Relaxed structures: BeRu on amorphous ZrO2

The learned potential PET-MAD made the oxide and the electrode by melting and quenching. DFT then relaxed the atoms toward forces of 0.1 eV/Å.

A periodic stack of oxide and electrode (Be56O84Ru56Zr42), relaxed in r2SCAN:
238
Lattice="10.5 0 0 0 10.5 0 0 0 26.4084" pbc="T T T"
O 6.655 5.445 0.023
Zr 3.445 2.703 0.055
Zr 1.141 6.175 0.287
Zr 9.376 9.463 0.573
Zr 10.053 2.512 0.763
O 8.145 7.73 0.867
O 0.524 4.388 1.036
Zr 6.796 1.173 1.064
O 0.23 0.518 1.174
O 3.396 0.607 1.16
O 5.264 2.821 1.21
O 0.279 7.936 1.151
O 5.035 8.23 1.237
O 8.019 2.965 1.416
O 7.775 9.984 1.792
Zr 6.753 4.568 1.887
O 4.878 5.76 1.871
O 2.66 2.897 1.993
O 2.138 6.197 2.155
O 2.599 8.902 2.331
Zr 1.833 0.294 2.456
Zr 7.039 8.124 2.51
O 10.479 2.63 2.858
O 7.593 6.101 2.872
Zr 3.9 7.334 2.891
O 5.925 1.027 3.034
Zr 1.376 4.29 3.027
Zr 4.389 2.561 3.208
Zr 0.893 7.74 3.247
O 10.46 5.883 3.458
O 5.946 3.882 3.636
O 0.471 9.75 3.638
O 5.511 7.945 3.949
O 8.545 8.278 3.852
O 2.934 1.088 4.009
O 3.245 4.234 4.063
O 8.54 0.889 4.186
O 2.522 7.377 4.464
Zr 9.634 2.606 4.749
O 8.509 4.319 4.74
Zr 8.878 6.335 4.662
Zr 6.641 0.847 5
O 0.883 3.716 4.983
Zr 9.536 9.743 5.222
O 5.002 2.16 5.269
O 0.01 7.768 5.312
Zr 6.48 4.245 5.633
O 6.998 6.346 5.688
O 5.116 10.065 5.785
Zr 3.495 0.723 5.903
O 10.436 1.07 5.866
O 7.545 9.653 5.884
Zr 2.769 4.189 6.023
O 7.578 2.406 6.162
Zr 5.903 8.081 6.251
O 4.698 4.685 6.476
Zr 1.864 7.742 6.555
O 2.254 9.806 6.578
O 4.016 7.478 6.651
O 2.644 2.356 6.807
O 1.654 5.612 6.879
Be 0.065 0.817 7.327
Be 7.442 2.806 7.686
Ru 9.968 4.978 8.131
Be 8.279 7.449 8.13
Ru 7.503 9.623 8.071
Be 2.032 2.242 8.216
Be 7.609 5.252 8.242
Be 4.139 7.195 8.177
Be 1.957 9.992 8.183
Ru 5.598 4.222 8.341
Ru 9.868 9.289 8.387
Be 1.849 5.586 8.467
Be 10.476 7.081 8.683
Be 10.107 2.857 8.823
Ru 6.16 7.643 9.328
Ru 2.119 7.823 9.27
Ru 0.584 0.969 9.38
Be 8.44 1.163 9.389
Be 6.056 2.21 9.487
Ru 4.109 9.243 9.64
Be 3.978 3.296 9.713
Ru 8.009 3.551 9.765
Ru 3.2 1.097 9.916
Ru 1.634 3.634 10.041
Be 6.333 5.532 9.976
Ru 3.769 5.66 9.975
Ru 8.677 6.324 10.01
Be 8.307 8.619 10.026
Be 0.125 8.356 10.322
Be 9.967 4.399 10.48
Ru 6.652 10.112 10.463
Ru 0.938 6.071 10.682
Be 9.746 2.204 10.855
Ru 1.8 9.683 11.089
Ru 9.549 10.255 11.098
Be 4.969 1.661 11.348
Ru 5.756 3.816 11.278
Be 1.296 1.596 11.419
Be 3.3 7.586 11.426
Ru 7.417 1.645 11.628
Be 7.081 7.879 11.586
Be 3.955 10.377 11.599
Be 5.159 8.725 11.723
Be 3.343 3.236 11.789
Be 7.532 5.544 11.757
Ru 5.361 6.47 12.047
Ru 9.338 7.702 12.025
Be 8.694 3.555 12.099
Be 2.977 5.481 12.099
Ru 0.826 3.658 12.513
Ru 1.364 7.203 12.81
Ru 9.632 5.471 12.934
Ru 5.641 0.161 13.118
Ru 2.764 1.284 13.088
Ru 9.872 1.449 13.131
Ru 8.051 9.592 13.124
Ru 0.367 9.547 13.178
Ru 3.115 9.137 13.31
Be 4.738 4.774 13.359
Ru 5.04 2.547 13.546
Ru 7.147 4.382 13.625
Be 7.627 7.021 13.578
Ru 2.623 4.138 14.043
Ru 5.625 8.341 14.121
Ru 7.6 1.731 14.178
Ru 3.59 6.697 14.195
Be 9.331 3.491 14.268
Be 9.659 7.742 14.326
Be 1.036 2.353 14.549
Be 6.033 6.114 14.675
Be 3.975 0.2 14.891
Ru 0.858 5.911 14.927
Be 1.559 8.184 14.915
Be 6.96 10.19 15.012
Ru 1.389 0.178 15.203
Be 5.695 3.917 15.207
Be 9.324 9.923 15.272
Ru 8.76 5.726 15.419
Ru 3.265 2.307 15.549
Be 3.424 8.789 15.638
Be 9.731 1.59 15.653
Be 4.028 5.163 15.836
Ru 7.676 8.197 15.879
Ru 5.659 1.631 15.975
Ru 7.793 3.32 16.167
Ru 10.428 3.814 16.23
Ru 5.038 7.243 16.46
Ru 10.399 7.988 16.48
Ru 5.398 9.677 16.575
Ru 2.234 4.286 16.849
Ru 2.469 6.872 16.837
Be 1.189 1.983 16.905
Ru 7.795 0.568 16.976
Be 1.722 9.111 17.07
Ru 6.629 5.666 17.159
Be 0.144 5.846 17.242
Ru 3.089 0.307 17.315
Ru 5.123 3.686 17.26
Be 8.7 6.916 17.487
Be 8.894 9.205 17.603
Ru 0.06 0.114 17.67
Be 9.444 2.314 17.685
Be 3.728 8.613 17.785
Ru 8.847 4.718 18.107
Be 4.059 5.632 18.136
Be 6.8 8.595 18.065
Be 7.114 2.519 18.169
Ru 3.135 2.445 18.302
Be 5.616 0.451 18.396
Be 1.02 7.505 18.396
Be 8.778 0.709 19.017
Be 1.167 1.378 19.108
O 6.633 3 19.566
O 7.066 8.357 19.623
O 4.467 5.592 19.669
O 5.524 0.268 19.916
Zr 6.552 6.396 19.909
O 0.865 7.473 19.934
O 8.354 5.238 20.113
Zr 0.559 9.587 20.202
O 3.511 2.255 20.312
O 8.267 1.117 20.417
Zr 10.42 5.621 20.406
Zr 4.961 3.654 20.513
O 1.877 5.117 20.546
O 1.357 0.985 20.64
Zr 3.078 6.886 20.647
O 2.729 9.023 20.686
Zr 8.304 3.161 20.777
O 10.37 3.501 20.812
Zr 3.684 0.25 20.906
O 9.266 9.366 21.095
Zr 7.075 9.978 21.077
O 5.077 7.433 21.187
Zr 1.828 3.091 21.358
O 6.34 4.892 21.549
O 3.579 4.16 22.027
O 5.718 2.502 22.222
O 10.055 6.012 22.296
O 5.257 10.135 22.321
O 7.309 8.369 22.646
O 3.016 1.222 22.7
O 2.987 6.852 22.693
O 8.494 3.315 22.829
O 0.758 8.898 22.868
O 7.774 0.366 23
Zr 9.282 9.37 23.139
Zr 5.369 7.947 23.16
O 1.295 3.632 23.304
Zr 6.283 4.217 23.502
O 10.233 0.667 23.808
Zr 5.129 1.283 23.768
Zr 3.02 4.855 23.834
Zr 9.95 4.875 23.942
O 7.846 5.46 23.997
O 4.958 5.793 24.023
Zr 2.062 8.065 24.105
O 3.917 8.993 24.155
Zr 1.688 0.986 24.342
Zr 8.542 1.806 24.273
O 4.302 3.269 24.44
O 1.378 6.069 24.549
O 6.64 2.424 24.69
O 9.071 8.7 25.076
O 3.659 1.015 25.17
O 6.02 7.722 25.166
O 9.611 3.249 25.259
O 1.78 9.758 25.349
Zr 7.901 6.905 25.464
O 9.75 6.002 25.669
O 1.504 2.255 25.885
O 5.766 0.133 26.101
O 3.19 4.847 26.077
O 2.977 7.505 26.069
O 8.607 0.934 26.224
Zr 4.769 6.366 26.313
Zr 3.938 9.61 26.314

A periodic stack of oxide and electrode (Be56O84Ru56Zr42), relaxed in r2SCAN:
238
Lattice="10.5 0 0 0 10.5 0 0 0 26.4686" pbc="T T T"
O 5.445 9.746 0.341
Zr 6.735 0.915 0.507
Zr 6.649 5.536 0.474
Zr 1.707 3.029 0.678
O 2.659 1.16 0.796
Zr 9.024 3.315 0.844
O 10.47 1.953 1.33
O 0.229 4.516 1.314
O 2.81 6.608 1.375
Zr 8.705 8.689 1.36
O 10.304 7.127 1.518
O 0.094 9.596 1.719
Zr 1.801 8.467 1.857
O 7.513 2.604 2.01
O 8.256 5.032 2.031
O 3.114 3.468 2.107
O 8.166 0.071 2.213
O 5.474 1.173 2.217
O 5.584 4.968 2.269
O 3.182 9.794 2.626
Zr 3.536 1.385 2.723
O 7.619 7.781 2.691
Zr 3.503 5.395 2.904
Zr 10.227 0.693 2.96
Zr 10.089 5.596 3.107
O 1.547 1.625 3.503
Zr 7.033 4.182 3.526
Zr 6.984 0.765 3.747
O 2.091 7.813 3.749
O 1.431 5.157 3.824
O 4.571 6.935 3.866
O 5.696 9.591 3.876
O 8.901 1.641 4.247
Zr 3.898 8.845 4.427
O 0.48 10.04 4.445
O 8.97 4.421 4.5
O 9.809 7.017 4.518
O 6.33 2.549 4.613
Zr 6.919 8.044 4.557
O 3.797 1.008 4.751
O 3.746 4.446 4.781
O 6.846 5.836 4.924
O 7.946 9.778 4.912
Zr 1.608 0.915 5.421
O 0.522 2.919 5.569
Zr 1.055 7.697 5.557
Zr 1.857 4.411 5.787
Zr 4.873 5.945 5.881
O 2.577 9.451 5.936
O 5.28 8.015 5.987
Zr 9.106 2.522 6.095
O 2.801 6.534 6.125
Zr 8.781 5.893 6.238
Zr 4.78 2.272 6.285
O 7.982 7.741 6.404
O 2.755 2.64 6.53
O 0.353 5.765 6.461
O 10.296 0.761 6.702
O 7.712 1.182 6.845
O 5.48 4.134 6.777
O 10.464 8.635 6.85
Zr 8.737 9.71 6.844
O 8.068 4.077 7.027
Be 2.909 9.745 7.46
Be 2.929 6.835 7.685
Be 6.654 4.392 7.772
Be 2.428 2.07 7.962
Be 0.253 0.677 8.182
Be 6.915 1.368 8.156
Ru 5.377 7.222 8.181
Ru 4.512 1.01 8.47
Ru 0.867 5.657 8.532
Ru 7.731 7.812 8.536
Ru 1.188 8.399 8.549
Be 5.91 9.685 8.712
Be 2.177 4.008 8.826
Ru 0.388 2.673 9.314
Ru 3.943 5.34 9.317
Ru 3.761 8.707 9.268
Ru 9.212 5.826 9.392
Ru 2.057 0.319 9.477
Ru 8.26 3.497 9.513
Be 7.861 9.802 9.53
Be 9.066 1.089 9.742
Ru 5.525 3.305 9.722
Be 2.294 6.875 9.763
Ru 6.579 5.655 9.932
Ru 9.953 9.382 9.872
Ru 3.142 2.483 10.209
Ru 6.724 1.025 10.361
Be 4.545 0.134 10.495
Be 4.802 6.989 10.588
Be 0.338 7.056 10.652
Be 10.334 4.197 10.823
Ru 6.268 8.717 10.796
Ru 8.383 7.536 11.038
Ru 2.023 4.584 11.124
Ru 1.782 8.879 11.179
Be 0.218 0.374 11.393
Be 1.026 2.358 11.379
Be 6.967 3.418 11.391
Be 4.036 8.876 11.524
Ru 9.101 2.309 11.7
Ru 4.79 4.848 11.939
Ru 8.629 5.048 11.913
Ru 2.958 6.752 11.906
Ru 4.894 2.19 11.962
Ru 2.781 0.677 12.063
Be 10.137 8.745 12.086
Ru 8.295 10.203 12.094
Be 0.407 5.653 12.495
Ru 5.492 10.276 12.649
Be 6.998 1.575 12.707
Be 6.726 6.06 12.663
Be 5.02 7.414 12.698
Be 2.461 2.837 12.816
Be 0.464 3.69 13.009
Be 7.116 8.395 13.083
Be 1.175 9.851 13.318
Ru 9.023 7.06 13.44
Ru 0.481 1.466 13.523
Ru 1.088 7.516 13.469
Ru 6.584 3.738 13.665
Be 8.89 3.655 13.697
Ru 3.317 9.117 13.67
Ru 2.559 4.955 13.771
Ru 9.587 9.505 14.248
Ru 8.545 1.471 14.345
Ru 4.177 2.907 14.279
Be 5.083 5.659 14.286
Be 3.36 7.013 14.27
Be 7.06 10.131 14.447
Ru 2.653 0.755 14.724
Ru 10.433 5.168 14.771
Ru 5.456 8.22 14.765
Be 4.937 0.098 14.916
Ru 7.818 5.563 15.072
Be 6.339 1.856 15.17
Be 10.086 2.913 15.302
Be 10.13 7.374 15.411
Be 1.733 6.333 15.478
Ru 1.822 2.923 15.572
Be 7.843 3.328 15.608
Ru 7.866 8.109 15.688
Ru 1.475 8.768 15.663
Ru 0.255 0.652 15.984
Be 8.475 10.346 16.043
Ru 5.576 4.197 16.12
Be 3.37 4.433 16.102
Be 6.111 6.408 16.305
Ru 3.803 6.615 16.436
Ru 3.66 9.555 16.47
Ru 4.341 1.808 16.58
Be 8.908 1.938 16.724
Ru 6.318 10.408 16.818
Be 1.264 4.669 16.85
Be 9.821 8.839 16.951
Ru 9.394 4.258 17.079
Be 8.906 6.555 17.053
Be 5.47 8.299 17.058
Be 2.343 0.908 17.228
Be 7.319 4.753 17.379
Ru 6.842 2.386 17.466
Ru 0.71 6.84 17.489
Ru 0.42 2.2 17.925
Be 2.72 2.985 17.903
Be 7.654 8.736 17.962
Ru 8.96 0.259 18.077
Be 2.94 8.035 18.061
Ru 1.115 9.696 18.156
Be 4.329 0.151 18.375
Be 4.926 3.203 18.683
Be 0.15 4.932 18.75
Be 8.752 2.853 18.958
O 3.412 3.768 19.137
Zr 2.563 5.799 19.374
O 7.696 8.28 19.448
O 3.497 7.667 19.561
Be 10.45 0.37 19.714
Zr 9.885 8.022 19.716
O 4.339 10.184 19.823
O 0.903 4.609 20.067
Zr 5.712 8.626 20.101
O 5.555 2.997 20.164
Zr 2.439 9.373 20.403
O 8.55 3.193 20.466
O 9.148 6.2 20.749
O 9.553 10.275 20.783
O 1.035 7.653 20.936
O 6.046 6.761 21.116
O 2.616 1.435 21.153
Zr 3.807 3.201 21.251
O 3.36 5.331 21.331
Zr 9.944 4.458 21.439
O 6.607 9.933 21.401
Zr 6.862 3.089 21.743
O 4.371 8.592 21.896
Zr 7.693 6.588 22.247
O 1.518 9.705 22.309
Zr 8.424 10.168 22.413
O 8.967 8.194 22.546
O 5.224 1.835 22.625
O 5.379 4.297 22.602
O 8.128 4.604 22.646
Zr 4.455 6.494 22.648
Zr 1.665 1.149 22.845
O 7.954 1.744 22.812
O 0.307 2.972 22.778
O 0.451 5.623 22.97
Zr 0.786 7.778 23.038
Zr 5.083 10.214 22.958
O 2.891 3.107 23.11
O 10.109 0.538 23.707
O 6.338 6.999 23.736
O 2.628 7.367 23.654
O 6.851 9.868 23.894
O 3.184 0.572 24.055
Zr 1.645 4.367 24.112
Zr 9.343 2.253 24.206
O 3.797 5.355 24.326
Zr 4.689 3.259 24.502
O 4.554 8.95 24.6
O 10.341 7.649 24.86
O 0.343 3.219 25.365
Zr 6.452 8.474 25.397
O 5.249 1.511 25.617
O 2.951 3.329 25.614
O 5.953 4.178 25.742
O 1.523 5.711 25.686
Zr 3.255 6.936 25.716
O 8.228 1.995 25.895
O 8.615 4.787 25.915
Zr 3.744 10.453 25.942
Zr 10.059 6.208 26.156
O 5.232 6.886 26.342
O 7.864 9.76 26.31
O 2.532 8.786 26.406
O 7.92 7.204 26.451

A periodic stack of oxide and electrode (Be56O84Ru56Zr42), relaxed in r2SCAN:
238
Lattice="10.5 0 0 0 10.5 0 0 0 26.3857" pbc="T T T"
Zr 4.652 0.603 0.013
O 2.932 2.202 0.159
Zr 7.534 9.399 0.235
Zr 7.669 2.232 0.364
O 9.411 3.36 0.447
Zr 4.012 4.152 0.351
O 1.674 8.218 0.464
O 5.469 2.442 0.655
O 5.685 5.348 0.693
O 0.855 0.758 0.85
O 9.622 8.838 0.887
O 8.676 0.583 1.04
O 2.737 5.567 1.037
O 6.173 0.142 1.345
O 3.441 10.245 1.294
O 8.09 5.755 1.688
O 1.15 3.302 1.816
O 0.177 5.847 1.866
O 4.684 8.007 2.056
O 7.318 8.295 2.106
Zr 2.471 1.677 2.188
O 7.513 3.017 2.248
Zr 6.107 6.612 2.292
Zr 9.35 7.36 2.331
Zr 2.451 8.634 2.256
O 3.803 3.555 2.424
Zr 10.036 0.142 2.527
Zr 9.44 3.936 2.592
Zr 5.698 2.419 2.992
Zr 2.135 4.901 2.966
O 1.686 0.042 3.126
O 0.38 8.589 3.126
Zr 5.386 9.713 3.074
O 4.197 0.997 3.31
O 2.5 6.886 3.319
O 9.944 2.013 3.384
O 6.61 0.807 3.882
O 3.658 9.082 4.143
O 0.401 4.431 4.16
O 6.066 6.341 4.233
O 8.968 10.017 4.16
O 2.255 2.306 4.328
O 8.346 4.407 4.321
O 9.028 7.12 4.336
O 5.581 3.311 4.708
O 6.208 8.964 4.814
O 3.096 5.032 4.923
Zr 2.692 0.21 5.054
Zr 10.376 8.827 5.244
Zr 0.408 2.438 5.326
Zr 2.97 7.178 5.326
O 0.593 0.448 5.492
Zr 9.731 5.587 5.535
O 0.867 6.847 5.455
Zr 7.46 10.425 5.503
O 1.982 8.947 5.894
Zr 3.749 3.412 5.981
Zr 7.208 3.712 6.038
Zr 6.635 7.323 5.95
O 3.919 1.263 6.313
O 7.677 1.738 6.334
O 8.449 8.692 6.326
O 9.563 3.68 6.386
O 7.814 5.689 6.638
O 4.688 7.049 6.556
O 1.819 3.137 6.686
O 5.379 4.083 7.011
Ru 0.898 7.652 7.414
Be 3.92 1.096 7.886
Be 7.875 1.456 7.918
Be 9.52 3.305 7.865
Be 8.66 8.692 7.878
Be 4.369 6.664 8.015
Be 1.745 2.479 8.091
Be 8.108 5.504 8.305
Be 2.144 6.133 8.481
Be 5.308 3.897 8.565
Ru 6.342 9.571 8.659
Ru 10.16 1.323 8.823
Ru 10.006 6.633 8.91
Ru 2.04 0.326 9.204
Ru 2.812 8.152 9.224
Ru 5.945 1.523 9.28
Ru 7.731 3.324 9.348
Ru 0.103 9.329 9.254
Be 2.013 4.309 9.489
Be 6.221 5.709 9.605
Ru 7.632 7.541 9.699
Ru 3.634 2.657 9.78
Ru 10.185 4.361 9.88
Ru 3.923 5.478 9.869
Be 5.146 7.683 9.875
Ru 4.316 10.126 9.898
Ru 8.24 10.302 9.959
Be 1.09 2.524 10.186
Be 9.303 2.12 10.588
Ru 1.49 6.461 10.746
Be 8.063 5.374 10.756
Be 9.97 7.681 10.868
Be 0.35 0.662 11.021
Ru 5.89 3.795 11.081
Be 7.23 1.488 11.203
Ru 1.672 9.081 11.267
Be 5.097 1.215 11.542
Ru 2.564 1.258 11.539
Ru 1.961 4.045 11.733
Ru 5.917 9.037 11.697
Be 9.75 9.524 11.692
Be 8.12 3.306 11.825
Ru 6.01 6.384 11.816
Be 9.956 5.734 11.936
Ru 3.678 7.509 11.871
Be 10.198 3.541 12.113
Be 3.954 5.208 12.212
Be 3.746 9.881 12.222
Be 4.093 2.986 12.314
Ru 8.181 7.612 12.321
Be 7.716 10.095 12.35
Ru 9.259 1.195 12.683
Ru 0.305 7.648 13.05
Be 2.117 6.088 13.062
Ru 7.878 5.012 13.229
Ru 6.592 2.256 13.308
Ru 1.054 10.367 13.288
Be 5.795 0.095 13.403
Ru 1.091 2.336 13.481
Be 5.523 4.54 13.463
Be 2.388 8.263 13.64
Be 9.291 9.439 13.697
Ru 3.595 1.23 13.854
Ru 0.325 4.9 13.984
Ru 3.055 4.001 14.124
Be 9.156 3.07 14.182
Ru 4.221 6.478 14.249
Ru 7.01 8.654 14.319
Ru 4.3 9.147 14.258
Be 7.764 0.343 14.405
Ru 9.029 6.844 14.667
Be 5.007 2.769 14.771
Be 6.851 3.823 14.97
Be 6.562 6.059 15.02
Be 1.269 6.911 15.034
Be 1.866 1.156 15.236
Ru 10.065 0.824 15.397
Be 1.23 3.276 15.568
Be 5.364 7.862 15.641
Ru 1.549 9.344 15.593
Ru 5.592 0.693 15.669
Be 4.811 4.611 15.786
Ru 9.341 8.878 15.883
Ru 7.891 2.047 15.952
Ru 8.639 4.675 15.98
Ru 2.633 5.33 16.209
Be 3.441 0.071 16.322
Be 0.281 5.357 16.291
Be 3.176 7.828 16.311
Ru 3.525 2.578 16.415
Be 5.825 2.811 16.838
Ru 7.239 7.497 16.814
Be 9.914 2.874 16.89
Ru 7.426 10.108 16.872
Be 6.636 5.04 17.165
Ru 4.818 6.384 17.236
Be 9.222 6.59 17.158
Ru 0.879 7.421 17.191
Ru 1.356 1.38 17.359
Be 0.236 9.933 17.399
Ru 5.057 9.171 17.453
Ru 1.466 3.896 17.784
Be 4.294 4.126 18.048
Be 2.517 9.446 18.049
Ru 9.037 0.892 18.12
Be 4.706 1.022 18.053
Ru 7.873 3.222 18.202
Be 2.614 6.531 18.316
Ru 9.261 8.555 18.42
Ru 9.892 4.831 18.492
Be 10.463 2.521 18.901
Be 7.01 9.289 18.924
O 4.837 1.136 19.633
O 4.564 4.063 19.649
O 2.462 9.642 19.623
Zr 4.724 6.144 19.837
O 2.655 6.312 19.846
Zr 4.545 9.543 19.978
Zr 0.614 10.412 20.013
O 10.064 1.816 20.166
O 7.435 3.468 20.194
O 10.332 8.453 20.223
O 6.678 9.52 20.406
O 9.892 4.72 20.636
Zr 0.767 6.484 20.648
Zr 5.584 2.71 20.661
O 6.758 6.152 20.978
O 4.786 7.777 21.064
Zr 8.396 8.618 21.078
O 1.573 1.172 21.468
Zr 8.079 4.801 21.65
Zr 0.465 3.012 21.666
O 1.455 4.837 21.965
O 1.664 7.777 21.966
O 9.335 10.198 22.007
O 9.281 6.903 22.134
O 4.237 2.531 22.32
O 3.95 10.039 22.286
O 6.487 3.755 22.438
O 4.212 5.486 22.418
O 6.709 1.039 22.646
O 9.272 2.823 22.725
Zr 5.704 6.73 22.725
Zr 2.862 1.153 22.998
O 7.152 8.493 22.953
Zr 8.698 0.944 23.423
O 1.68 2.759 23.533
Zr 2.759 4.635 23.514
Zr 5.634 9.854 23.476
Zr 2.509 8.268 23.562
O 7.426 5.906 23.759
O 4.575 8.03 23.791
Zr 5.857 2.678 23.936
Zr 8.898 7.521 24.078
O 4.533 1.043 24.396
O 2.014 10.148 24.389
O 2.495 6.432 24.519
O 0.445 7.993 24.598
O 4.357 3.923 24.749
O 8.878 9.564 24.815
O 10.243 1.243 24.905
O 7.219 1.16 25.057
O 7.145 3.681 25.284
O 9.619 5.979 25.445
O 1.545 4.374 25.479
O 5.737 9.56 25.51
Zr 0.326 9.808 25.678
O 7.504 7.502 25.789
Zr 7.683 5.473 25.976
Zr 0.767 2.629 26.075
Zr 1.106 6.328 26.086

A periodic stack of oxide and electrode (Be56O84Ru56Zr42), relaxed in r2SCAN:
238
Lattice="10.5 0 0 0 10.5 0 0 0 26.1845" pbc="T T T"
Zr 6.88 1.658 0.05
O 8.698 2.983 0.122
O 8.363 10.492 0.066
Zr 7.846 5.284 0.16
Zr 4.155 6.412 0.23
Zr 4.196 9.906 0.355
O 2.378 5.842 0.903
O 0.059 1.348 1.077
O 8.37 7.165 1.208
O 5.117 1.145 1.276
O 0.208 3.992 1.259
O 3.701 8.161 1.413
O 0.008 9.14 1.488
O 6.093 9.183 1.504
O 2.689 0.271 1.559
O 2.704 3.392 1.901
O 0.319 6.574 2.022
O 7.527 1.6 2.087
O 7.8 4.463 2.1
O 5.158 6.025 2.067
Zr 9.197 2.838 2.168
Zr 0.891 0.158 2.601
Zr 1.581 4.903 2.59
Zr 3.71 1.94 2.7
Zr 6.541 0.028 2.974
Zr 9.431 7.749 2.961
Zr 4.287 7.518 3.258
Zr 6.276 4.814 3.417
O 8.267 9.473 3.405
O 9.925 1.418 3.634
O 4.924 3.405 3.675
O 10.223 4.006 3.715
O 2.858 6.211 3.709
O 4.756 0.456 3.845
O 2.063 1.34 3.892
O 7.838 6.514 4.029
O 0.208 9.293 4.159
O 5.739 8.683 4.292
O 2.163 3.928 4.606
O 10.36 6.768 4.702
O 3.006 8.751 4.733
O 5.255 6.128 4.808
O 7.248 0.953 4.938
O 7.415 3.883 4.928
Zr 0.701 2.56 4.955
Zr 9.102 5.172 5.147
Zr 9.014 10.453 5.146
Zr 3.514 5.057 5.506
Zr 1.215 8.058 5.577
Zr 4.491 9.83 5.562
Zr 6.75 7.394 5.812
O 0.143 0.901 5.989
Zr 6.471 2.452 6.217
O 8.232 8.832 6.17
O 9.988 3.72 6.315
O 2.267 6.438 6.312
O 4.767 1.171 6.416
O 4.938 4.022 6.622
O 8.112 6.04 6.674
O 5.364 8.467 6.814
Be 9.37 3.182 7.596
Be 8.745 8.848 7.642
Be 1.737 6.406 7.739
Ru 0.212 0.877 7.939
Be 4.442 0.985 7.88
Ru 7.894 1.327 8.24
Ru 3.565 3.515 8.158
Be 7.833 6.049 8.191
Ru 0.635 8.781 8.215
Ru 5.456 5.167 8.375
Be 1.413 2.516 8.74
Ru 5.775 7.751 8.738
Be 10.259 6.752 8.77
Ru 2.646 9.973 9.034
Ru 7.442 3.84 9.146
Be 5.765 2.31 9.238
Ru 0.846 4.79 9.22
Be 3.088 5.379 9.232
Be 7.335 9.725 9.284
Ru 9.694 2.513 9.728
Ru 8.294 7.703 9.665
Ru 9.539 10.185 9.717
Ru 5.399 0.091 9.783
Ru 3.474 1.735 9.833
Ru 2.139 7.381 9.794
Be 4.092 8.703 10.125
Be 2.395 3.61 10.253
Ru 9.178 5.206 10.354
Be 4.379 6.609 10.358
Be 10.392 8.117 10.445
Ru 4.66 4.153 10.601
Ru 1.22 0.984 10.675
Ru 7.514 1.47 10.761
Ru 6.576 5.989 10.803
Be 1.699 9.282 11.064
Ru 6.215 8.459 11.247
Be 6.893 3.63 11.3
Be 0.53 3.598 11.396
Be 5.154 2.019 11.489
Be 8.104 9.727 11.476
Be 9.582 1.095 11.59
Ru 2.287 5.365 11.592
Ru 3.757 10.427 11.841
Be 1.108 7.377 12.018
Be 6.19 0.182 12.17
Ru 2.691 2.506 12.205
Ru 8.748 7.322 12.213
Ru 3.508 7.854 12.193
Be 7.931 5.213 12.343
Ru 8.921 3.248 12.411
Be 4.516 5.728 12.372
Ru 10.27 9.456 12.377
Be 10.338 5.508 12.651
Be 6.816 2.087 12.864
Be 0.42 1.808 13.094
Be 1.903 9.171 13.203
Be 5.299 9.081 13.278
Be 1.392 4.087 13.433
Ru 6.024 4.237 13.352
Ru 6.315 6.893 13.359
Be 7.528 9.053 13.448
Be 3.631 4.035 13.512
Ru 8.552 0.694 13.559
Be 2.347 0.855 13.696
Ru 4.675 1.635 13.769
Ru 2.146 6.319 13.965
Be 4.311 7.587 14.296
Ru 10.332 7.598 14.262
Ru 8.562 5.356 14.393
Be 6.406 0.248 14.527
Be 9.799 3.446 14.484
Be 4.598 5.552 14.651
Ru 3.684 9.76 14.693
Ru 0.601 10.319 14.787
Be 7.971 7.469 14.916
Ru 7.178 2.54 15.062
Be 0.315 5.335 15.054
Be 1.976 8.293 15.112
Ru 1.363 2.563 15.155
Be 8.827 9.526 15.248
Ru 6.161 8.688 15.62
Ru 9.411 1.578 15.729
Ru 4.663 3.278 15.658
Ru 2.691 4.739 15.741
Be 3.09 1.205 15.907
Ru 6.463 5.8 15.943
Ru 3.847 7.125 16.343
Be 10.484 8.65 16.341
Ru 5.281 0.891 16.465
Be 7.439 0.176 16.617
Ru 8.725 4.021 16.69
Ru 9.234 6.54 16.691
Ru 1.267 6.806 16.802
Be 1.168 0.987 16.877
Be 0.719 4.433 16.973
Be 4.354 9.286 17.029
Ru 2.098 9.436 17
Ru 6.384 3.157 17.439
Be 0.049 2.586 17.473
Ru 8.088 8.344 17.487
Ru 9.726 10.468 17.56
Ru 2.421 2.832 17.651
Ru 4.708 5.017 17.724
Be 8.457 1.951 17.917
Be 2.51 5.328 17.928
Ru 5.78 7.515 17.974
Be 3.533 0.528 18.218
Be 7.387 5.57 18.191
Be 5.905 9.964 18.252
Be 2.793 7.664 18.397
Be 0.159 5.972 18.53
Be 0.284 8.452 18.474
O 7.626 2.068 19.232
Zr 0.929 0.342 19.655
O 1.748 2.469 19.701
O 7.749 5.357 19.737
O 3.267 0.458 19.757
O 5.997 10.242 19.764
O 3.062 7.517 19.922
Zr 8.04 0.049 19.97
O 0.366 5.838 20.022
O 5.51 7.679 20.049
O 0.568 8.718 20.003
Zr 4.46 5.782 20.272
Zr 7.291 3.573 20.512
O 5.276 3.678 20.523
Zr 7.439 7.188 20.632
Zr 0.796 3.959 20.776
Zr 4.27 9.326 20.765
O 9.849 0.78 20.916
Zr 3.573 2.483 20.864
O 2.805 4.71 20.964
Zr 1.41 7.321 21.19
O 9.404 3.475 21.31
O 8.231 8.938 21.276
O 7.247 0.948 21.808
O 6.016 6.163 21.902
O 2.528 9.275 21.868
O 4.309 1.01 22.13
O 1.896 2.443 22.174
O 8.79 6.622 22.195
O 0.735 5.163 22.549
O 3.208 6.861 22.491
O 7.375 3.628 22.554
O 5.23 8.965 22.573
Zr 8.935 1.639 22.707
O 4.07 3.537 22.892
O 0.625 8.024 22.936
Zr 9.114 4.881 23.234
Zr 9.185 8.511 23.154
Zr 5.786 0.364 23.428
Zr 2.659 5.04 23.371
Zr 5.745 7.114 23.731
O 9.576 10.462 23.672
Zr 2.59 8.516 23.823
Zr 2.877 1.826 23.905
O 9.813 3.058 23.902
Zr 5.848 3.747 24.024
O 7.294 8.402 24.036
O 7.313 1.683 24.196
O 7.369 5.358 24.269
O 4.583 5.428 24.506
O 3.45 10.374 24.527
O 4.901 1.971 24.637
O 2.047 6.531 24.749
O 2.126 3.596 24.813
O 1.124 1.217 24.934
O 4.281 8.013 25.029
O 9.513 8.272 25.25
O 9.779 5.48 25.29
O 5.97 10.212 25.398
O 1.466 8.872 25.535
Zr 0.332 2.999 25.697
Zr 10.366 10.231 25.775
O 6.314 6.812 25.916
O 6.294 3.744 26.031
Zr 0.623 7.001 26.178
Zr 7.463 8.641 26.172
